Relaxed point defects in YZn (Cmcm)

Each is one defect in a periodic cell, named by the atoms that it adds and removes. Nearby atoms may have rearranged, and its site needn't be the most stable one. Unless it was free, the lattice is the bulk crystal's, which may come from another functional.

One Y vacancy (Y23Zn24, net moment 8.4 μB), relaxed in r2SCAN:
47
Lattice="-11.2829 0 0 5.6415 5.6549 8.8176 0 22.6195 17.6353" pbc="T T T"
Y -9.512 3.953 3.145
Y -1.767 3.953 3.145
Y -5.639 3.966 3.167
Zn -7.538 4.854 5.381
Zn -3.741 4.854 5.381
Zn 0.002 4.858 5.511
Zn 0.002 6.408 7.775
Zn -7.169 6.479 7.794
Zn -4.11 6.479 7.794
Y -7.409 9.608 7.877
Y -3.87 9.608 7.877
Y 0.002 9.621 7.854
Y -2.006 7.24 9.92
Y 2.01 7.24 9.92
Zn -5.639 7.417 9.92
Zn -1.894 10.608 9.92
Zn 1.898 10.608 9.92
Zn -2.027 12.118 12.108
Zn 2.031 12.118 12.108
Y -9.302 15.357 12.074
Y -1.977 15.357 12.074
Zn -5.639 12.117 12.278
Y -5.639 15.173 12.356
Y 0.002 13.018 14.133
Zn 0.002 16.168 14.328
Y -3.66 12.986 14.522
Y 3.664 12.986 14.522
Zn -7.538 16.164 14.458
Zn -3.741 16.164 14.458
Y 0.002 20.827 16.301
Zn 0.002 17.772 16.379
Zn -7.669 17.773 16.549
Zn -3.61 17.773 16.549
Y -7.618 21.012 16.583
Y -3.661 21.012 16.583
Y -1.779 18.648 18.737
Y 1.783 18.648 18.737
Y -5.639 18.69 18.737
Zn -5.639 21.829 18.737
Zn -1.455 21.882 18.737
Zn 1.459 21.882 18.737
Zn -5.639 23.373 20.882
Zn -1.527 23.443 20.863
Zn 1.531 23.443 20.863
Y -3.66 24.296 22.953
Y 3.664 24.296 22.953
Y 0.002 24.327 23.341

One Zn vacancy (Y24Zn23, net moment 10.1 μB), relaxed in r2SCAN:
47
Lattice="-11.2829 0 0 5.6415 5.6549 8.8176 0 22.6195 17.6353" pbc="T T T"
Y -9.39 4.001 3.238
Y -1.893 4.001 3.238
Y -5.641 3.968 3.368
Zn -7.533 4.882 5.516
Zn -3.75 4.882 5.516
Zn 0 4.868 5.474
Zn -7.547 6.404 7.728
Zn -3.736 6.404 7.728
Zn 0 6.421 7.704
Y 0 9.623 7.654
Y -7.535 9.656 7.784
Y -3.748 9.656 7.784
Y -5.641 7.202 9.92
Y -1.879 7.354 9.92
Y 1.879 7.354 9.92
Zn -1.726 10.547 9.92
Zn 1.726 10.547 9.92
Zn -1.859 12.089 12.134
Zn 1.859 12.089 12.134
Y -9.41 15.276 12.135
Y -5.641 15.254 12.108
Y -1.872 15.276 12.135
Zn -5.641 12.119 12.184
Y -3.728 13 14.349
Y 3.728 13 14.349
Zn -7.533 16.191 14.324
Zn -3.75 16.191 14.324
Y 0 13.005 14.395
Zn 0 16.178 14.366
Zn -7.501 17.744 16.523
Zn -3.782 17.744 16.523
Zn 0 17.773 16.474
Y -7.514 20.931 16.522
Y -3.769 20.931 16.522
Y 0 20.909 16.55
Y -1.872 18.575 18.738
Y 1.872 18.575 18.738
Y -5.641 18.691 18.738
Zn -1.925 21.803 18.738
Zn 1.925 21.803 18.738
Zn -5.641 21.863 18.738
Zn -1.906 23.369 20.929
Zn 1.906 23.369 20.929
Zn -5.641 23.385 20.953
Y -3.728 24.31 23.126
Y 0 24.315 23.08
Y 3.728 24.31 23.126
